Relaxed structures: amorphous SiO2/HfO2 with an oxide layer of 75% Tl and 25% Sn

Each slab has the added oxide between SiO2 below and HfO2 above. Learned potentials melted, quenched and relaxed it. DFT then relaxed only its middle, for up to 12 steps.

A slab (Hf24O103Si24Sn2Tl6), relaxed in r2SCAN:
159
Lattice="10.5 0 0 0 10.5 0 0 0 29" pbc="T T F"
O 0.985 2.749 5.156
O 1.237 5.369 5.282
O 4.037 5.784 5.354
O 2.121 0.061 5.53
O 10.129 0.573 5.53
O 2.299 7.861 5.507
O 9.185 4.072 5.738
O 6.572 4.59 5.841
Si 2.515 6.272 5.83
O 8.583 8.67 5.835
Si 1.067 1.28 5.865
O 7.373 2.01 5.918
Si 0.334 4.105 5.853
O 6.233 7.219 5.901
Si 5.492 5.781 6.167
Si 7.741 3.559 6.369
Si 1.964 9.177 6.405
Si 9.562 9.841 6.443
O 6.373 9.893 6.375
Si 7.108 8.425 6.534
Si 7.122 0.737 6.933
O 0.416 9.106 6.955
O 1.441 1.63 7.434
O 2.531 6.176 7.448
O 8.574 0.166 7.46
O 0.587 4.054 7.454
O 5.068 5.57 7.728
O 2.905 9.26 7.731
O 7.752 3.458 8.025
O 3.155 3.699 7.998
O 7.347 8.009 8.093
O 6.284 1.317 8.189
Si 1.657 3.068 8.17
Si 3.575 5.255 8.282
Si 6.886 2.531 9.12
Si 2.829 9.158 9.331
O 9.544 7.626 9.499
Si 8.007 8.19 9.582
O 1.2 3.326 9.668
O 1.263 9.159 9.775
O 5.524 2.973 9.94
O 3.436 5.317 9.879
O 3.837 10.304 9.896
O 3.462 7.806 9.994
O 8.011 2.203 10.258
Si 0.318 7.998 10.435
O 8.123 9.614 10.387
O 7.038 7.276 10.532
O 1.22 6.661 10.663
Si 2.821 6.524 10.752
O 0.081 1.833 11.243
O 2.949 2.411 11.207
Si 4.575 2.63 11.239
Si 1.38 2.838 11.175
Si 9.018 2.242 11.517
Si 4.321 10.191 11.453
O 5.011 1.144 11.827
O 5.352 8.985 11.779
Si 6.399 7.746 11.943
O 10.342 8.47 11.914
O 9.02 3.739 12.191
O 4.819 3.9 12.223
O 2.925 9.796 12.175
O 1.126 3.965 12.331
O 3.277 6.178 12.267
Sn 8.835 9.661 12.311
O 8.587 1.111 12.641
O 5.8 6.401 12.619
Si 4.568 5.371 12.879
O 7.53 8.307 12.971
Si 10.239 4.218 13.197
O 1.147 0.68 13.472
Si 2.188 9.952 13.615
O 10.169 5.734 13.793
O 1.549 8.558 14.162
O 9.504 9.632 14.328
O 10.195 3.157 14.437
O 4.436 5.141 14.459
O 3.448 10.244 14.609
Sn 10.233 1.12 14.81
Hf 10.329 7.543 14.777
Tl 6.704 4.63 15.222
Tl 3.802 7.934 15.239
Tl 7.046 9.763 15.335
Tl 3.766 1.699 15.452
Tl 2.31 4.64 15.503
O 8.663 1.361 16.019
O 1.28 1.436 16.081
O 8.77 7.406 16.06
O 1.063 6.866 16.203
Tl 9.653 4.484 16.646
O 6.477 5.877 17.74
O 3.383 5.775 17.797
O 6.513 8.451 17.783
O 3.286 0.516 17.905
O 6.464 0.76 17.938
O 3.205 8.314 17.879
O 10.189 0.106 17.971
Hf 8.562 1.603 18.024
Hf 8.2 7.231 18.042
Hf 1.279 1.558 18.056
Hf 1.573 7.077 18.203
O 10.213 2.747 18.265
O 7.481 3.279 18.262
Hf 4.907 7.214 18.294
Hf 4.769 1.817 18.39
O 2.759 2.985 18.385
O 10.161 7.681 18.359
Hf 3.244 4.606 19.444
Hf 6.733 4.675 19.404
Hf 6.625 9.819 19.434
O 5.022 3.436 19.482
Hf 10.165 9.431 19.545
Hf 3.14 9.71 19.481
O 8.259 8.646 19.559
O 8.236 5.944 19.73
O 1.515 8.535 19.707
O 4.92 8.63 19.75
O 1.61 5.772 19.757
O 1.471 0.584 19.897
O 8.348 0.645 19.863
O 4.929 5.935 19.898
O 4.855 0.657 19.965
O 3.16 4.705 21.572
O 6.67 4.71 21.568
O 10.167 4.709 21.575
O 3.162 9.953 21.57
O 6.671 9.956 21.568
O 10.173 9.956 21.564
O 3.165 1.977 21.77
O 6.668 1.981 21.76
O 10.166 1.983 21.762
O 3.175 7.23 21.767
O 6.675 7.233 21.759
O 10.178 7.231 21.767
Hf 8.419 0.865 22.049
Hf 1.414 0.863 22.053
Hf 4.918 0.865 22.055
Hf 1.424 6.113 22.06
Hf 4.924 6.116 22.054
Hf 8.424 6.116 22.055
Hf 6.669 3.45 23.149
Hf 3.166 3.448 23.155
Hf 10.166 3.449 23.155
Hf 3.175 8.698 23.156
Hf 6.677 8.698 23.15
Hf 10.177 8.701 23.151
O 1.418 4.738 23.532
O 4.917 4.74 23.521
O 8.415 4.742 23.527
O 1.419 9.987 23.525
O 4.921 9.99 23.524
O 8.428 9.99 23.519
O 1.412 2.296 23.582
O 4.92 2.3 23.58
O 8.416 2.299 23.578
O 1.429 7.546 23.587
O 4.93 7.548 23.582
O 8.424 7.549 23.58

A slab (Hf24O103Si24Sn2Tl6), relaxed in r2SCAN:
159
Lattice="10.5 0 0 0 10.5 0 0 0 29" pbc="T T F"
O 3.092 10.142 5.138
O 5.09 1.649 5.155
O 2.459 2.173 5.171
O 7.808 2.2 5.42
O 2.63 7.328 5.445
Si 3.602 1.123 5.641
O 10.441 2.784 5.735
O 6.095 4.151 5.682
O 2.141 4.635 5.829
O 9.418 0.23 5.899
Si 6.279 2.517 5.872
O 0.182 6.115 5.891
Si 3.26 8.761 5.988
Si 1.507 3.139 6.068
Si 9.194 1.832 6.197
Si 1.749 6.162 6.221
O 4.846 8.746 6.212
O 8.343 5.433 6.328
O 9.32 8.074 6.455
O 6.265 6.781 6.628
Si 6.777 5.261 6.672
Si 9.443 6.507 6.827
O 7.219 9.412 6.75
Si 8.832 9.543 6.851
Si 6.088 8.315 7.118
O 3.617 1.126 7.271
O 6.202 2.205 7.471
O 2.619 8.9 7.466
O 1.699 2.822 7.662
O 8.988 1.961 7.822
O 1.749 6.509 7.828
O 6.53 4.688 8.172
Si 3.077 2.262 8.299
O 9.324 9.931 8.35
O 4.138 3.494 8.399
Si 5.746 3.326 8.549
O 9.465 6.393 8.458
Si 2.61 7.685 8.54
O 5.972 8.357 8.751
O 3.969 6.852 8.854
Si 9.207 0.913 9.051
O 0.311 4.132 9.725
O 2.465 2.074 9.79
Si 9.97 5.557 9.824
Si 5.177 7.403 9.772
O 10.44 1.485 9.939
O 1.926 8.281 9.861
O 7.928 0.856 10.033
O 6.035 2.723 10.006
Si 0.988 2.697 10.254
O 6.007 6.132 10.332
O 8.541 5.24 10.595
Si 6.684 1.484 10.821
O 0.278 6.547 10.805
O 4.652 8.339 10.957
O 5.58 0.337 11.129
Si 7.411 6.253 11.123
Si 1.102 7.906 11.222
O 7.832 7.852 11.154
O 0.106 9.121 11.653
O 1.344 2.883 11.843
Si 5.034 9.539 11.965
O 7.082 2.174 12.215
O 2.073 7.588 12.467
O 9.565 2.9 12.844
O 7.128 6.275 12.769
Si 7.419 7.938 12.772
O 3.748 10.001 12.803
O 6.198 8.967 12.951
Tl 4.258 2.203 13.091
Si 0.587 2.48 13.219
Si 8.184 2.222 13.408
Hf 9.969 9.748 13.407
O 0.788 0.907 13.626
O 8.559 0.706 13.812
O 8.611 8.277 13.757
Sn 2.638 8.795 14.002
Tl 9.549 5.526 14.22
O 7.638 3.319 14.466
O 1.109 3.114 14.617
O 0.734 8.937 14.623
O 3.938 7.527 14.719
Tl 3.23 4.911 14.947
O 5.556 1.555 15.152
O 2.853 10.341 15.438
Hf 1.535 1.364 15.785
Hf 6.873 2.634 16.205
O 3.163 2.228 16.379
O 5.378 9.234 16.418
Hf 4.568 0.476 16.502
O 8.598 1.97 16.719
O 2.743 6.347 16.744
Sn 4.362 7.585 16.702
Tl 8.165 9.713 16.864
Tl 8.105 5.913 17.242
O 6.253 1.141 17.75
O 1.077 1.22 17.691
O 5.887 6.752 17.726
O 6.702 3.772 17.835
O 1.56 4.098 18.18
O 4.053 4.213 18.152
O 3.811 0.539 18.415
Hf 2.898 2.516 18.482
O 9.147 4.252 18.642
Hf 8.31 2.319 18.738
Hf 2.795 5.78 18.69
O 3.698 7.801 18.652
O 9.019 0.309 18.879
Tl 10.104 7.782 19.539
Hf 0.327 0.637 19.628
Hf 5.428 0.752 19.642
Hf 5.522 4.195 19.611
Hf 0.257 4.037 19.708
Hf 5.447 7.42 19.686
O 4.328 2.49 19.935
O 6.182 9.354 19.978
O 1.625 2.329 20.102
O 6.803 2.346 20.128
O 9.689 2.343 20.141
O 1.308 5.837 20.092
O 4.226 5.77 20.105
O 6.763 5.861 20.129
O 1.225 9.47 20.13
O 0.262 0.632 21.8
O 5.512 0.627 21.811
O 0.258 4.127 21.8
O 5.507 4.121 21.813
O 0.26 7.629 21.802
O 5.509 7.618 21.813
O 2.791 0.626 21.995
O 8.04 0.625 22.005
O 2.787 4.131 21.998
O 8.034 4.122 22.013
O 2.789 7.629 21.997
O 8.037 7.624 22.008
Hf 1.674 2.378 22.279
Hf 6.923 2.372 22.3
Hf 1.673 5.879 22.281
Hf 6.923 5.873 22.299
Hf 1.674 9.379 22.281
Hf 6.926 9.374 22.295
Hf 4.258 0.625 23.392
Hf 9.515 0.625 23.39
Hf 4.256 4.126 23.394
Hf 9.515 4.123 23.392
Hf 4.256 7.625 23.394
Hf 9.513 7.625 23.391
O 0.31 2.378 23.757
O 3.111 2.377 23.808
O 5.553 2.372 23.772
O 8.368 2.372 23.825
O 0.309 5.876 23.758
O 3.111 5.879 23.813
O 5.554 5.87 23.772
O 8.369 5.876 23.822
O 0.308 9.38 23.756
O 3.11 9.377 23.816
O 5.552 9.374 23.763
O 8.367 9.376 23.822

A slab (Hf24O103Si24Sn2Tl6), relaxed in r2SCAN:
159
Lattice="10.5 0 0 0 10.5 0 0 0 29" pbc="T T F"
O 4.387 8.602 5.078
O 2.157 7.042 5.218
O 7.006 9.18 5.243
O 1.742 9.541 5.296
O 4.971 0.527 5.489
O 9.665 8.575 5.506
Si 2.89 8.423 5.654
Si 5.517 9.542 5.795
O 5.868 2.868 5.933
O 10.315 5.756 5.898
O 10.125 0.453 6.026
O 2.182 4.626 5.958
O 7.888 6.806 6.002
O 8.047 4.34 6.103
Si 8.16 8.385 6.077
Si 0.329 9.527 6.116
O 3.144 2.26 6.241
Si 1.388 6 6.196
Si 4.702 1.822 6.4
O 0.4 2.81 6.417
Si 8.85 5.644 6.567
Si 1.938 3.24 6.721
Si 7.188 3.207 6.825
Si 9.874 1.693 6.998
O 8.286 2.009 6.98
O 3.113 8.473 7.271
O 5.635 9.435 7.408
O 1.496 6.551 7.727
O 8.072 8.752 7.671
O 0.643 9.047 7.654
O 4.987 1.571 7.992
O 8.966 5.626 8.19
Si 1.843 8.073 8.195
O 1.97 3.516 8.306
O 6.578 3.609 8.294
O 10.328 1.296 8.483
Si 6.776 9.222 8.535
Si 5.569 2.609 9.11
O 7.292 0.019 9.318
Tl 4.462 6.054 9.359
O 5.996 8.281 9.606
Si 2.587 3.022 9.709
O 4.202 3.255 9.684
Si 9.153 5.775 9.769
O 2.094 8.228 9.795
Si 0.341 1.275 10.032
O 1.974 1.557 10.003
O 0.252 5.907 10.057
O 8.364 7.104 10.236
O 6.357 2.11 10.413
O 8.648 4.419 10.489
Si 6.888 0.631 10.77
O 2.155 4.089 10.792
O 10.491 10.398 10.763
O 10.144 2.44 10.9
Si 1.183 5.288 11.223
Si 5.559 8.683 11.151
O 5.595 10.289 11.301
Si 2.47 7.992 11.438
O 4.108 8.069 11.354
Si 9.424 3.642 11.707
O 2.235 6.393 11.671
O 8.117 0.565 11.762
Si 8.173 7.489 11.835
O 6.637 8.001 12.1
Si 9.563 10.257 12.134
O 9.173 8.685 12.165
O 0.172 4.612 12.281
O 8.321 6.124 12.576
O 1.927 8.677 12.755
O 8.63 3.47 13.071
O 10.093 0.381 13.461
Tl 5.016 5.219 13.481
Sn 9.195 5.293 14.134
O 10.462 6.799 14.205
Tl 8.331 1.429 14.594
Hf 1.63 7.638 14.67
O 3.167 6.423 14.779
O 7.54 5.554 15.136
O 10.076 4.215 15.506
O 4.922 4.404 15.725
O 2.035 3.885 16.344
O 1.731 8.744 16.278
Tl 4.871 10.369 16.411
Si 0.641 4.665 16.639
Hf 3.383 5.407 16.608
O 1.238 6.229 16.622
Hf 6.493 5.249 16.705
Tl 1.59 1.387 16.854
O 5.126 6.707 16.98
Tl 8.755 2.182 17.742
O 3.697 1.254 18.044
O 10.483 4.261 18.059
O 6.532 1.031 18.165
O 6.697 3.821 18.174
O 3.949 4.098 18.23
O 7.557 6.239 18.168
Hf 1.586 8.04 18.18
O 3.54 9.07 18.34
O 10.277 9.17 18.341
O 6.925 8.787 18.53
O 3.037 6.522 18.593
Hf 5.159 2.418 18.749
Hf 5.125 7.792 18.747
O 0.187 6.775 19.045
Hf 8.797 7.698 18.967
O 1.573 0.989 19.745
O 8.724 0.921 19.814
Hf 3.571 5.045 19.924
Hf 7.088 5.019 19.918
Hf 10.347 4.989 19.939
Hf 6.904 10.408 19.857
Sn 3.346 10.468 19.897
O 5.341 6.252 19.969
Hf 10.428 10.402 19.978
O 5.097 1.061 20.281
O 8.702 3.778 20.333
O 1.732 8.95 20.265
O 5.234 3.744 20.415
O 1.722 4.262 20.364
O 8.635 6.303 20.392
O 5.153 9.039 20.404
O 8.68 9.006 20.46
O 3.453 10.196 22.049
O 10.454 10.201 22.049
O 6.948 4.947 22.053
O 3.446 4.951 22.054
O 10.445 4.95 22.053
O 6.947 10.2 22.052
O 3.449 2.423 22.24
O 6.944 2.422 22.244
O 10.446 2.425 22.247
O 6.951 7.669 22.241
O 10.443 7.673 22.247
O 3.447 7.671 22.25
Hf 1.697 3.54 22.533
Hf 5.196 3.542 22.535
Hf 8.695 3.54 22.535
Hf 1.696 8.787 22.532
Hf 5.199 8.788 22.534
Hf 8.696 8.79 22.532
Hf 3.449 0.952 23.631
Hf 6.946 0.954 23.635
Hf 10.448 0.952 23.633
Hf 3.444 6.201 23.64
Hf 6.947 6.204 23.637
Hf 10.442 6.202 23.638
O 1.694 4.906 24.009
O 5.193 4.91 24.01
O 8.694 4.91 24.008
O 1.701 10.156 24.004
O 5.2 10.159 24.006
O 8.7 10.163 24
O 1.701 2.098 24.056
O 5.194 2.103 24.063
O 8.694 2.103 24.062
O 1.69 7.348 24.062
O 5.199 7.351 24.061
O 8.692 7.354 24.068

A slab (Hf24O103Si24Sn2Tl6), relaxed in r2SCAN:
159
Lattice="10.5 0 0 0 10.5 0 0 0 29" pbc="T T F"
O 1.002 2.716 5.194
O 2.278 7.878 5.216
O 2.104 0.169 5.257
O 9.487 4.816 5.311
O 1.642 5.239 5.323
O 3.65 2.209 5.459
O 10.461 9.365 5.519
Si 0.465 4.179 5.736
Si 2.14 1.703 5.809
Si 1.547 9.244 5.798
O 4.192 6.049 5.901
Si 2.596 6.413 5.921
O 9.032 7.354 5.902
O 7.857 9.764 5.865
O 6.905 5.936 5.959
O 5.622 3.816 6.058
O 6.033 1.217 6.231
Si 8.516 5.862 6.172
Si 9.152 8.893 6.33
Si 4.952 2.414 6.407
Si 5.515 5.344 6.574
Si 6.982 0.121 6.933
O 0.287 3.91 7.326
O 2.01 1.713 7.445
O 1.738 9.137 7.401
O 2.138 6.531 7.476
O 8.753 5.523 7.736
O 6.092 9.52 7.763
O 8.085 0.843 7.917
O 4.447 2.524 7.957
O 9.304 9.105 7.965
O 5.449 5.414 8.21
O 3.814 0.083 8.325
Si 2.284 7.912 8.298
Si 9.769 4.477 8.427
Si 3.244 1.565 8.487
O 3.886 8.082 8.547
Si 4.805 9.402 8.734
Si 8.934 10.389 9.004
O 8.779 3.389 9.162
O 0.12 5.137 9.627
O 1.372 7.812 9.581
O 10.349 0.304 9.778
Si 5.261 5.198 9.795
O 2.989 1.897 10.019
Tl 7.807 7.492 9.989
O 6.319 4.019 10.154
O 5.282 9.448 10.24
O 7.957 10.086 10.263
O 3.752 5.177 10.367
Si 7.84 3.607 10.498
O 5.599 6.521 10.729
Si 10.152 5.289 11.171
Si 1.236 7.657 11.171
Si 0.336 0.087 11.348
O 8.578 4.872 11.276
O 7.788 2.326 11.436
O 10.335 6.876 11.519
Si 2.944 1.508 11.585
Si 4.072 6.406 11.621
O 1.108 9.187 11.662
O 2.432 6.792 11.762
Si 4.854 9.456 11.799
O 3.731 0.132 11.941
O 1.361 1.249 11.854
O 0.553 4.373 12.132
Sn 7.727 0.54 12.185
O 4.444 7.987 12.31
O 9.621 0.09 12.403
O 3.562 2.713 12.451
O 6.201 9.877 12.576
O 4.42 5.339 12.851
Si 3.78 3.976 13.456
Si 0.763 4.461 13.74
Tl 6.932 7.472 13.862
O 2.333 4.339 14.083
O 7.687 0.902 14.201
O 0.075 5.758 14.406
O 10.435 3.356 14.569
O 4.718 3.507 14.698
Tl 10.356 0.979 14.773
O 7.562 4.899 15.191
Tl 0.635 7.934 15.25
O 4.944 6.503 15.632
O 6.068 9.145 15.593
Hf 5.762 4.765 15.842
Hf 9.402 4.675 15.871
Hf 7.143 0.182 15.952
Tl 2.797 1.74 16.168
O 9.351 6.667 16.543
O 8.853 9.995 16.554
O 8.97 2.805 16.692
Hf 4.519 8.098 16.75
O 3.719 9.955 16.832
O 6.286 0.964 17.763
O 5.844 4.523 17.761
O 10.326 4.708 17.886
O 0.691 1.15 17.971
O 0.633 8.326 17.974
O 3.234 7.45 18.195
O 5.78 8.533 18.174
Hf 9.908 9.97 18.242
Hf 9.801 6.669 18.45
Hf 9.818 2.801 18.467
Sn 4.617 0.003 18.555
O 3.494 1.698 18.703
O 8.755 8.546 19.082
O 8.88 0.938 19.164
O 7.998 6.199 19.215
O 8.133 3.313 19.448
Tl 2.718 4.678 19.401
Hf 1.953 8.203 19.534
Hf 6.625 4.713 19.559
Hf 1.856 1.131 19.685
Hf 7.073 1.495 19.672
Hf 6.941 8.008 19.68
O 3.165 9.861 19.775
O 0.701 6.628 20.036
O 0.722 2.807 20.071
O 0.647 9.94 20.074
O 6.043 10.12 20.101
O 5.726 2.948 20.169
O 5.69 6.455 20.18
O 1.824 1.231 21.785
O 7.071 1.227 21.773
O 1.827 4.729 21.792
O 7.074 4.734 21.776
O 1.825 8.224 21.785
O 7.073 8.226 21.78
O 4.545 1.219 21.974
O 9.8 1.229 21.975
O 4.55 4.722 21.983
O 9.801 4.726 21.98
O 4.548 8.22 21.98
O 9.799 8.227 21.974
Hf 0.418 2.978 22.274
Hf 5.661 2.971 22.257
Hf 0.419 6.477 22.27
Hf 5.667 6.472 22.268
Hf 0.416 9.976 22.265
Hf 5.662 9.972 22.263
Hf 3.08 1.219 23.37
Hf 8.327 1.226 23.359
Hf 3.083 4.719 23.375
Hf 8.328 4.726 23.362
Hf 3.08 8.218 23.371
Hf 8.331 8.226 23.362
O 1.788 2.971 23.749
O 7.036 2.978 23.725
O 1.788 6.478 23.747
O 7.038 6.477 23.741
O 1.789 9.976 23.737
O 7.036 9.982 23.732
O 4.232 2.966 23.793
O 9.476 2.975 23.795
O 4.232 6.468 23.798
O 9.477 6.478 23.789
O 4.231 9.969 23.796
O 9.477 9.976 23.788

A slab (Hf24O103Si24Sn2Tl6), relaxed in r2SCAN:
159
Lattice="10.5 0 0 0 10.5 0 0 0 29" pbc="T T F"
O 3.56 4.599 5.068
O 1.228 3.155 5.271
O 6.222 5.467 5.322
O 5.62 2.829 5.395
O 1.014 5.761 5.421
O 0.452 0.403 5.666
Si 5.069 4.354 5.715
Si 2.032 4.522 5.72
O 8.871 6.285 5.736
O 6.392 0.08 5.779
O 6.923 8.059 5.844
O 0.21 8.219 5.926
Si 7.275 6.494 6.077
Si 0.953 1.858 6.232
Si 10.4 6.647 6.222
Si 6.131 1.59 6.346
Si 10.399 9.663 6.598
Si 7.186 9.444 6.658
O 2.431 1.623 6.841
O 8.786 9.761 6.769
O 7.603 1.926 6.906
O 10.278 2.245 7.286
O 4.848 4.446 7.322
O 2.263 4.556 7.332
O 5.017 1.381 7.5
O 8.531 4.134 7.661
O 7.056 6.276 7.669
Si 8.781 2.547 7.793
O 0.083 6.417 7.832
Si 3.51 1.493 8.034
O 0.661 9.747 8.044
O 6.623 9.384 8.193
Si 3.548 4.322 8.291
Si 7.683 5.137 8.6
O 3.064 0.186 8.843
O 3.448 2.837 8.938
O 8.639 1.9 9.256
Si 1.533 10.331 9.32
Si 10.137 6.642 9.352
O 3.63 5.351 9.508
O 6.675 4.325 9.573
O 8.787 5.789 9.616
O 9.789 8.158 9.802
Si 6.362 9.455 9.767
O 0.937 1.202 9.975
O 6.764 0.411 10.274
O 0.892 6.226 10.264
O 7.297 8.287 10.4
O 4.918 9.008 10.398
O 1.739 9.262 10.497
Si 8.173 1.27 10.703
O 0.669 3.768 10.695
Si 8.768 8.642 10.951
Si 6.566 3.879 11.147
Si 4.014 5.185 11.065
Si 0.524 2.222 11.188
O 8.915 10.225 11.221
O 4.942 3.911 11.435
Si 1.063 5.146 11.435
O 4.979 6.447 11.393
O 7.13 2.411 11.47
O 9.472 1.977 11.6
Si 4.79 8.046 11.703
O 2.636 5.13 11.922
O 7.353 4.936 12.088
Si 1.892 8.918 12.078
O 8.776 7.695 12.333
O 3.305 8.136 12.285
O 0.657 7.977 12.439
O 1.342 2.137 12.565
O 0.139 5.551 12.726
Tl 3.511 1.418 12.755
O 5.946 8.253 12.835
Sn 6.975 6.565 13.12
O 1.933 10.152 13.083
Si 10.088 7.047 13.301
Tl 10.34 0.422 13.743
Tl 6.613 0.793 13.755
Tl 9.075 3.496 13.885
O 8.667 6.282 14.205
O 5.824 5.861 14.548
O 6.576 2.917 14.65
O 0.073 7.504 14.818
Tl 2.861 5.985 14.922
Hf 6.136 4.344 15.778
Hf 9.452 6.416 16.149
O 0.537 5.178 16.251
O 4.232 4.199 16.406
O 8.031 4.895 16.453
Tl 0.738 9.605 16.758
O 9.088 8.11 17.361
O 3.026 0.344 17.898
O 9.298 0.391 17.914
O 6.296 3.247 17.945
O 6.184 8.44 17.939
O 6.246 0.467 17.997
Hf 0.888 4.625 18.104
O 6.02 5.667 18.102
O 2.672 5.817 18.062
O 9.606 5.796 18.226
Sn 7.863 9.563 18.247
O 9.881 3.248 18.41
Hf 4.294 4.388 18.361
Hf 4.623 9.804 18.355
O 2.277 3.206 18.459
Hf 7.965 4.394 18.484
O 0.909 8.152 19.335
O 4.175 8.171 19.424
Hf 2.732 1.567 19.478
Hf 9.537 1.587 19.517
Hf 6.228 1.858 19.529
Hf 6.09 7.023 19.513
Hf 2.53 7.008 19.646
Hf 9.672 7.202 19.617
O 4.43 2.826 19.681
O 7.936 8.223 19.796
O 7.907 2.906 19.892
O 4.502 0.344 20.043
O 7.847 0.389 20.047
O 0.889 0.847 19.991
O 0.892 5.617 20.046
O 7.806 5.703 20.046
O 4.367 5.701 20.078
O 2.629 1.599 21.701
O 6.132 1.602 21.698
O 9.623 1.605 21.702
O 2.645 6.848 21.694
O 6.139 6.851 21.694
O 9.631 6.853 21.7
O 2.638 4.321 21.893
O 6.138 4.323 21.896
O 9.637 4.327 21.903
O 2.634 9.573 21.89
O 6.138 9.576 21.889
O 9.636 9.575 21.892
Hf 0.885 0.189 22.183
Hf 4.386 0.19 22.178
Hf 7.886 0.194 22.181
Hf 0.89 5.436 22.183
Hf 4.389 5.439 22.18
Hf 7.886 5.442 22.186
Hf 2.635 2.853 23.286
Hf 6.134 2.853 23.286
Hf 9.633 2.854 23.29
Hf 2.64 8.101 23.279
Hf 6.138 8.104 23.278
Hf 9.637 8.105 23.283
O 0.879 1.557 23.656
O 4.384 1.559 23.653
O 7.878 1.56 23.659
O 0.889 3.999 23.716
O 4.383 4.002 23.711
O 7.884 4.004 23.715
O 0.894 6.807 23.65
O 4.393 6.81 23.651
O 7.883 6.812 23.658
O 0.887 9.248 23.709
O 4.387 9.252 23.703
O 7.889 9.254 23.706

A slab (Hf24O103Si24Sn2Tl6), relaxed in r2SCAN:
159
Lattice="10.5 0 0 0 10.5 0 0 0 29" pbc="T T F"
O 8.038 7.598 5.144
O 1.297 8.131 5.229
O 9.515 9.741 5.166
O 1.614 5.299 5.346
O 1.598 0.231 5.393
O 8.597 4.931 5.529
O 2.584 2.646 5.643
O 6.602 9.758 5.622
Si 0.568 9.525 5.726
Si 8.099 9.102 5.773
O 4.185 0.449 6.104
O 0.085 3.268 6.141
Si 8.619 6.443 6.107
Si 1.216 6.733 6.07
Si 2.69 1.112 6.226
Si 1.607 3.85 6.151
O 10.165 6.702 6.509
Si 9.147 3.828 6.605
O 7.977 2.748 6.771
Si 5.559 10.349 6.762
O 2.138 6.81 7.405
O 8.351 9.051 7.385
O 0.426 9.484 7.353
O 6.371 1.012 7.509
O 7.773 6.522 7.48
O 2.039 4.202 7.669
O 2.243 1.185 7.795
O 9.152 0.88 7.971
Si 7.746 1.691 7.966
O 5.19 9.317 7.994
O 9.245 4.48 8.113
Si 9.56 9.828 8.141
Si 2.451 5.575 8.417
O 6.657 4.666 8.74
Si 8.066 5.465 8.661
O 4.051 5.562 8.663
Si 2.585 1.13 9.368
O 4.104 0.628 9.55
Si 4.929 9.734 9.536
O 7.525 1.995 9.559
Si 5.301 5.105 9.58
O 1.552 5.695 9.724
O 9.593 9.38 9.684
O 8.633 6.143 10.001
O 2.435 2.58 10.091
O 1.678 0.096 10.236
O 6.324 10.16 10.243
O 4.193 8.549 10.319
O 4.96 3.745 10.379
O 5.465 6.312 10.65
Si 7.078 0.993 10.764
Si 1.629 5.792 11.319
Si 9.259 9.499 11.263
Si 4.44 7.364 11.432
Si 9.082 6.503 11.515
O 8.333 0.315 11.554
Si 2.345 2.844 11.696
O 2.949 6.642 11.712
O 6.228 1.886 11.814
O 0.212 6.452 11.779
O 8.684 8.069 11.776
Si 1.53 0.05 11.875
Si 5.264 3.2 11.863
O 1.709 4.303 11.975
O 0.082 9.825 12.142
O 1.434 1.651 12.309
O 3.805 2.75 12.425
O 8.396 5.387 12.453
O 5.906 4.371 12.761
O 5.042 7.873 12.793
O 2.571 9.778 12.775
Si 7.287 4.841 13.529
Tl 4.92 10.167 13.766
Tl 9.628 1.841 14.079
Tl 1.36 8.157 14.184
O 7.745 3.503 14.311
O 7.006 6.06 14.533
Tl 4.629 6.757 14.951
O 7.837 0.853 15.592
O 8.558 7.96 15.772
Tl 3.12 3.322 15.891
Hf 6.933 2.707 16.084
O 5.241 1.839 16.262
O 5.75 8.653 16.287
Sn 7.885 6.16 16.402
Sn 7.568 9.561 16.417
O 9.309 4.766 16.611
O 6.295 4.655 16.655
Tl 10.486 1.413 17.504
O 9.017 9.759 17.877
O 1.457 3.629 17.958
O 7.107 2.605 18.051
O 4.132 6.741 18.08
O 1.282 6.79 18.106
O 6.729 6.766 18.063
O 1.284 9.95 18.081
O 4.047 10.264 18.103
O 4.237 3.329 18.172
O 9.271 6.833 18.179
O 6.578 10.255 18.169
Hf 0.079 5.104 18.255
Hf 5.196 1.433 18.408
Hf 5.161 8.542 18.377
Hf 5.236 5.096 18.468
Hf 0.005 8.455 18.576
O 9.02 4.721 19.545
Hf 2.546 10.316 19.631
O 9.059 1.394 19.724
Hf 2.559 3.248 19.659
Hf 2.638 6.743 19.68
Hf 7.932 6.729 19.731
Hf 7.946 10.211 19.717
O 3.757 1.533 19.829
Hf 7.976 3.011 19.806
O 3.698 8.504 19.846
O 3.721 5.025 19.927
O 6.466 8.407 20.049
O 1.312 1.526 20.106
O 1.161 5.032 20.129
O 6.501 4.967 20.055
O 9.047 8.487 20.085
O 6.449 1.437 20.167
O 1.206 8.437 20.189
O 2.345 3.216 21.798
O 7.598 3.216 21.802
O 2.348 6.716 21.795
O 7.6 6.715 21.8
O 2.348 10.217 21.796
O 7.598 10.216 21.8
O 5.068 3.214 21.992
O 10.318 3.217 21.993
O 5.072 6.715 21.991
O 10.319 6.717 21.992
O 5.07 10.216 21.993
O 10.319 10.216 21.989
Hf 0.934 1.468 22.279
Hf 6.186 1.466 22.285
Hf 0.933 4.968 22.279
Hf 6.185 4.964 22.283
Hf 0.935 8.466 22.277
Hf 6.186 8.466 22.282
Hf 3.597 3.214 23.383
Hf 8.848 3.215 23.386
Hf 3.598 6.715 23.379
Hf 8.849 6.716 23.385
Hf 3.598 10.214 23.382
Hf 8.851 10.215 23.383
O 2.303 1.468 23.754
O 4.745 1.465 23.809
O 7.554 1.468 23.76
O 9.996 1.464 23.806
O 2.302 4.971 23.753
O 4.743 4.964 23.805
O 7.553 4.967 23.758
O 9.995 4.966 23.807
O 2.304 8.469 23.752
O 4.745 8.464 23.805
O 7.554 8.469 23.758
O 9.996 8.466 23.805
